Relaxed structures from a DFT study of BuNH2 adsorbed on hydroxylated monoclinic HfO2(-111), with 2.3 terminal OH and 2.3 bridging OH per nm²

They can include metastable forms and reference structures, such as a clean host or a free molecule. Learned potentials proposed many of the starting structures, and made any amorphous part.

A slab (C4H23Hf36NO78), relaxed in r2SCAN+rVV10 with the first 45 atoms held:
142
Lattice="11.8704 0 0 -4.9449 11.0328 0 0 0 32" pbc="T T F"
H 5.751 0.775 5.004
H 0.148 4.439 5
H 6.411 8.122 5.001
O 6.536 0.742 5.556
O 0.933 4.409 5.553
O 7.196 8.091 5.554
H 7.313 2.317 5.789
H 1.708 5.995 5.787
H -3.897 9.674 5.787
O 7.827 3.063 6.194
O 2.221 6.74 6.193
O -3.384 10.418 6.194
O 10.59 0.437 6.717
O 4.985 4.115 6.717
O -0.62 7.793 6.717
O 4.18 0.523 6.891
O -1.425 4.201 6.891
O 4.84 7.878 6.891
O 1.743 1.992 7.309
Hf 9.5 2.307 7.263
O 8.008 5.67 7.308
Hf 3.895 5.984 7.263
O 2.403 9.348 7.307
Hf -1.71 9.662 7.263
Hf 6.26 0.164 7.485
O 8.253 0.694 7.528
Hf 3.756 2.563 7.468
Hf 0.655 3.841 7.484
O 2.648 4.372 7.528
Hf -1.849 6.241 7.467
Hf 6.92 7.519 7.484
O -2.957 8.05 7.527
Hf 4.416 9.918 7.467
Hf 0.508 0.409 7.787
Hf 6.774 4.087 7.787
Hf 1.168 7.764 7.787
O 5.817 2.115 8.188
O 0.213 5.793 8.187
O 6.478 9.47 8.187
O -0.555 2.245 8.378
O 5.71 5.923 8.378
O 0.104 9.6 8.378
O 8.502 3.201 8.729
O 2.897 6.879 8.728
O -2.708 10.556 8.728
O 3.702 2.766 9.435
O -1.906 6.447 9.433
O 4.357 10.127 9.438
O 6.622 0.149 9.797
O 1.008 3.824 9.783
O 7.271 7.506 9.792
O 0.207 0.301 9.941
O 6.471 3.974 9.941
O 0.866 7.656 9.939
Hf 5.499 1.974 10.298
Hf -0.114 5.653 10.294
Hf 6.135 9.344 10.319
Hf -0.267 2.277 10.546
Hf 5.998 5.957 10.542
Hf 0.396 9.637 10.543
O 4.225 0.415 10.609
O -1.382 4.092 10.611
O 4.88 7.763 10.616
O 9.63 1.682 10.688
Hf 8.511 3.493 10.75
O 4.02 5.356 10.674
O -1.585 9.038 10.676
Hf -2.697 10.852 10.747
Hf 2.904 7.168 10.751
Hf 8.386 0.106 11.019
Hf 2.757 3.796 10.982
Hf -2.851 7.475 10.98
O 8.036 5.474 11.349
O 1.772 1.797 11.354
O 2.427 9.146 11.364
O 7.241 1.948 11.52
O 1.625 5.622 11.501
O -3.971 9.308 11.511
O -1.058 6.681 11.848
O 4.55 3.002 11.851
O 5.204 10.335 11.877
O -0.27 2.562 12.574
O 5.988 6.215 12.575
O 0.373 9.898 12.576
O 8.8 3.541 12.916
O 3.189 7.177 12.909
O -2.392 10.886 12.912
O 2.43 3.665 13.087
O -3.185 7.339 13.085
O 3.088 11.014 13.125
Hf 1.472 1.687 13.5
Hf 7.737 5.362 13.5
Hf 2.12 9.027 13.501
O 5.592 1.395 13.754
Hf 7.587 1.939 13.802
Hf 4.492 3.213 13.813
O -0.009 5.077 13.754
Hf 1.983 5.603 13.809
Hf -1.113 6.893 13.808
O 6.258 8.744 13.791
Hf -3.623 9.296 13.771
O 0.253 0.109 13.944
Hf 5.135 10.568 13.934
Hf -1.266 3.48 14.027
O 6.504 3.78 14.002
Hf 4.996 7.143 14.029
O 0.897 7.451 14.011
Hf -0.6 10.826 14.038
O 9.647 1.618 14.419
O 4.061 5.247 14.423
O -1.558 8.924 14.406
O 3.257 1.666 14.579
O -2.345 5.35 14.575
O 3.882 8.963 14.55
O 0.401 2.701 15.114
O 6.692 6.379 15.102
O 1.074 10.064 15.108
H 0.919 3.449 15.51
H 7.206 7.115 15.505
H 1.585 10.822 15.493
O 7.29 1.354 15.741
O 1.7 5.02 15.743
O -3.883 8.816 15.765
H -3.048 8.76 16.239
N 5.679 10.541 16.235
H 8.079 1.352 16.288
H 2.496 4.986 16.28
H 6.563 10.021 16.305
H 10.845 0.484 16.416
H 5.315 8.08 16.517
H 3.694 10.151 16.815
H 2.915 7.894 17.142
H 4.381 5.822 17.212
C 4.702 10.006 17.213
C 4.941 8.521 17.449
C 3.699 7.766 17.898
C 3.978 6.285 18.12
H 5.758 8.38 18.166
H 4.766 10.548 18.162
H 3.072 5.748 18.408
H 3.309 8.214 18.819
H 4.72 6.136 18.908

A slab (C4H23Hf36NO78), relaxed in r2SCAN+rVV10 with the first 45 atoms held:
142
Lattice="11.8704 0 0 -4.9449 11.0328 0 0 0 32" pbc="T T F"
H 5.751 0.775 5.004
H 0.148 4.439 5
H 6.411 8.122 5.001
O 6.536 0.742 5.556
O 0.933 4.409 5.553
O 7.196 8.091 5.554
H 7.313 2.317 5.789
H 1.708 5.995 5.787
H -3.897 9.674 5.787
O 7.827 3.063 6.194
O 2.221 6.74 6.193
O -3.384 10.418 6.194
O 10.59 0.437 6.717
O 4.985 4.115 6.717
O -0.62 7.793 6.717
O 4.18 0.523 6.891
O -1.425 4.201 6.891
O 4.84 7.878 6.891
O 1.743 1.992 7.309
Hf 9.5 2.307 7.263
O 8.008 5.67 7.308
Hf 3.895 5.984 7.263
O 2.403 9.348 7.307
Hf -1.71 9.662 7.263
Hf 6.26 0.164 7.485
O 8.253 0.694 7.528
Hf 3.756 2.563 7.468
Hf 0.655 3.841 7.484
O 2.648 4.372 7.528
Hf -1.849 6.241 7.467
Hf 6.92 7.519 7.484
O -2.957 8.05 7.527
Hf 4.416 9.918 7.467
Hf 0.508 0.409 7.787
Hf 6.774 4.087 7.787
Hf 1.168 7.764 7.787
O 5.817 2.115 8.188
O 0.213 5.793 8.187
O 6.478 9.47 8.187
O -0.555 2.245 8.378
O 5.71 5.923 8.378
O 0.104 9.6 8.378
O 8.502 3.201 8.729
O 2.897 6.879 8.728
O -2.708 10.556 8.728
O 3.698 2.769 9.434
O -1.908 6.452 9.44
O 4.362 10.121 9.434
O 6.613 0.147 9.781
O 1.005 3.829 9.793
O 7.283 7.504 9.799
O 0.206 0.296 9.941
O 6.471 3.979 9.939
O 0.866 7.656 9.941
Hf 5.491 1.976 10.294
Hf -0.133 5.668 10.321
Hf 6.159 9.329 10.298
Hf -0.267 2.28 10.542
Hf 6.002 5.96 10.542
Hf 0.392 9.632 10.546
O 4.222 0.415 10.611
O -1.386 4.086 10.614
O 4.885 7.771 10.61
O 9.625 1.679 10.675
O 4.019 5.361 10.675
Hf 2.907 7.176 10.745
O -1.581 9.037 10.69
Hf -2.699 10.848 10.75
Hf 8.509 3.491 10.751
Hf 8.362 0.119 10.98
Hf 2.754 3.797 10.979
Hf -2.823 7.46 11.023
O 1.769 1.796 11.352
O 8.034 5.469 11.364
O 2.43 9.154 11.352
O 7.229 1.945 11.501
O 1.633 5.63 11.51
O -3.968 9.303 11.52
O 4.548 3.006 11.847
O 5.209 10.361 11.847
O -1.065 6.653 11.887
O -0.276 2.546 12.575
O 5.981 6.218 12.573
O 0.386 9.917 12.574
O 8.79 3.502 12.908
O 3.212 7.21 12.908
O -2.411 10.898 12.918
O 2.418 3.661 13.084
O -3.179 7.335 13.132
O 3.089 11.02 13.082
Hf 1.47 1.688 13.504
Hf 7.725 5.349 13.501
Hf 2.129 9.044 13.499
O 6.249 8.753 13.738
O 5.594 1.4 13.751
Hf 7.587 1.924 13.806
Hf 4.492 3.215 13.807
O -0.006 5.07 13.806
Hf 1.985 5.618 13.762
Hf -3.625 9.299 13.799
Hf 5.15 10.569 13.809
Hf -1.134 6.89 13.948
O 0.912 7.465 13.938
O 0.235 0.108 13.996
Hf -1.272 3.466 14.03
O 6.503 3.773 14.021
Hf 5.003 7.153 14.029
Hf -0.605 10.833 14.031
O 9.662 1.571 14.419
O 4.053 5.247 14.395
O -1.567 8.97 14.426
O 3.258 1.675 14.578
O 9.487 5.281 14.557
O 3.917 9.021 14.576
O 0.416 2.713 15.113
O 6.671 6.396 15.107
O 1.064 10.057 15.108
H 0.93 3.451 15.509
H 7.168 7.171 15.48
H 1.586 10.807 15.502
O 7.301 1.314 15.732
O 7.919 8.739 15.735
O 1.748 5.15 15.758
H 2.591 5.087 16.217
H 0.457 6.528 16.16
H 8.096 1.288 16.271
N -0.527 6.802 16.252
H -3.175 8.708 16.298
H -0.53 7.758 16.601
H 8.771 6.439 16.701
H 7.65 4.202 16.76
H -1.088 4.883 16.803
H 9.168 3.434 17.248
C -1.115 5.881 17.246
C 8.272 3.943 17.619
C -2.534 6.259 17.617
H -0.487 5.841 18.143
H 7.719 3.216 18.218
H -2.516 7.201 18.181
C 8.617 5.186 18.433
H 7.692 5.614 18.828
H 9.224 4.912 19.303

A slab (C4H23Hf36NO78), relaxed in r2SCAN+rVV10 with the first 45 atoms held:
142
Lattice="11.8704 0 0 -4.9449 11.0328 0 0 0 32" pbc="T T F"
H 5.751 0.775 5.004
H 0.148 4.439 5
H 6.411 8.122 5.001
O 6.536 0.742 5.556
O 0.933 4.409 5.553
O 7.196 8.091 5.554
H 7.313 2.317 5.789
H 1.708 5.995 5.787
H -3.897 9.674 5.787
O 7.827 3.063 6.194
O 2.221 6.74 6.193
O -3.384 10.418 6.194
O 10.59 0.437 6.717
O 4.985 4.115 6.717
O -0.62 7.793 6.717
O 4.18 0.523 6.891
O -1.425 4.201 6.891
O 4.84 7.878 6.891
O 1.743 1.992 7.309
Hf 9.5 2.307 7.263
O 8.008 5.67 7.308
Hf 3.895 5.984 7.263
O 2.403 9.348 7.307
Hf -1.71 9.662 7.263
Hf 6.26 0.164 7.485
O 8.253 0.694 7.528
Hf 3.756 2.563 7.468
Hf 0.655 3.841 7.484
O 2.648 4.372 7.528
Hf -1.849 6.241 7.467
Hf 6.92 7.519 7.484
O -2.957 8.05 7.527
Hf 4.416 9.918 7.467
Hf 0.508 0.409 7.787
Hf 6.774 4.087 7.787
Hf 1.168 7.764 7.787
O 5.817 2.115 8.188
O 0.213 5.793 8.187
O 6.478 9.47 8.187
O -0.555 2.245 8.378
O 5.71 5.923 8.378
O 0.104 9.6 8.378
O 8.502 3.201 8.729
O 2.897 6.879 8.728
O -2.708 10.556 8.728
O 3.698 2.769 9.434
O -1.908 6.451 9.441
O 4.363 10.119 9.434
O 6.613 0.149 9.781
O 1.004 3.831 9.793
O 7.283 7.503 9.799
O 0.206 0.295 9.941
O 6.471 3.979 9.938
O 0.866 7.655 9.941
Hf 5.489 1.977 10.294
Hf -0.133 5.669 10.323
Hf 6.16 9.327 10.298
Hf -0.267 2.279 10.54
Hf 6.002 5.959 10.546
Hf 0.392 9.632 10.541
O 4.221 0.416 10.611
O -1.386 4.087 10.617
O 4.887 7.769 10.614
O 9.624 1.679 10.673
O 4.019 5.36 10.674
Hf 2.909 7.173 10.746
O -1.581 9.038 10.689
Hf -2.7 10.848 10.75
Hf 8.508 3.493 10.75
Hf 8.363 0.118 10.978
Hf 2.753 3.797 10.979
Hf -2.823 7.459 11.025
O 1.769 1.798 11.348
O 2.434 9.151 11.348
O 8.031 5.469 11.366
O 7.231 1.947 11.501
O 1.633 5.631 11.515
O -3.968 9.3 11.523
O 4.546 3.009 11.847
O 5.211 10.359 11.847
O -1.063 6.659 11.888
O -0.279 2.534 12.572
O 5.975 6.21 12.579
O 0.395 9.92 12.565
O 8.792 3.506 12.908
O 3.208 7.209 12.912
O -2.417 10.904 12.915
O 2.417 3.66 13.083
O -3.185 7.324 13.133
O 3.088 11.019 13.079
Hf 1.466 1.686 13.503
Hf 7.729 5.35 13.513
Hf 2.132 9.044 13.494
O 5.593 1.406 13.74
O 6.248 8.749 13.746
Hf 7.586 1.928 13.798
Hf 4.488 3.22 13.809
O -0.013 5.066 13.786
Hf 1.977 5.615 13.771
Hf -3.626 9.292 13.799
Hf 5.15 10.567 13.809
Hf -1.129 6.902 13.949
O 0.236 0.1 14.005
Hf -1.272 3.462 14.025
O 6.5 3.773 14.015
Hf 5.002 7.148 14.036
O 0.913 7.464 13.965
Hf -0.603 10.843 14.012
O 9.657 1.568 14.416
O 4.037 5.25 14.411
O -1.557 8.966 14.369
O 3.259 1.676 14.577
O 9.489 5.274 14.587
O 3.914 9.023 14.578
O 0.409 2.704 15.106
O 6.671 6.389 15.108
O 1.069 10.08 15.09
H 0.931 3.446 15.495
H 7.187 7.144 15.496
H 1.589 10.837 15.478
O 7.298 1.321 15.73
O 1.696 5.067 15.748
O 7.958 8.699 15.732
H -0.004 5.874 16.209
H 8.1 1.268 16.256
H 2.509 5.023 16.258
N -0.647 6.673 16.276
H -3.142 8.695 16.307
H 0.877 8.069 16.535
H -1.261 9.27 16.629
H -1.482 6.335 16.747
C 0.047 7.674 17.122
C -0.856 8.816 17.538
H 3.733 0.559 17.567
H 0.803 10.142 17.813
H 0.465 7.184 18.009
H -1.707 8.436 18.122
C -0.121 9.884 18.34
C 3.981 0.104 18.532
H -1.906 10.908 19.036
H 4.506 0.856 19.123
H 0.176 9.477 19.312
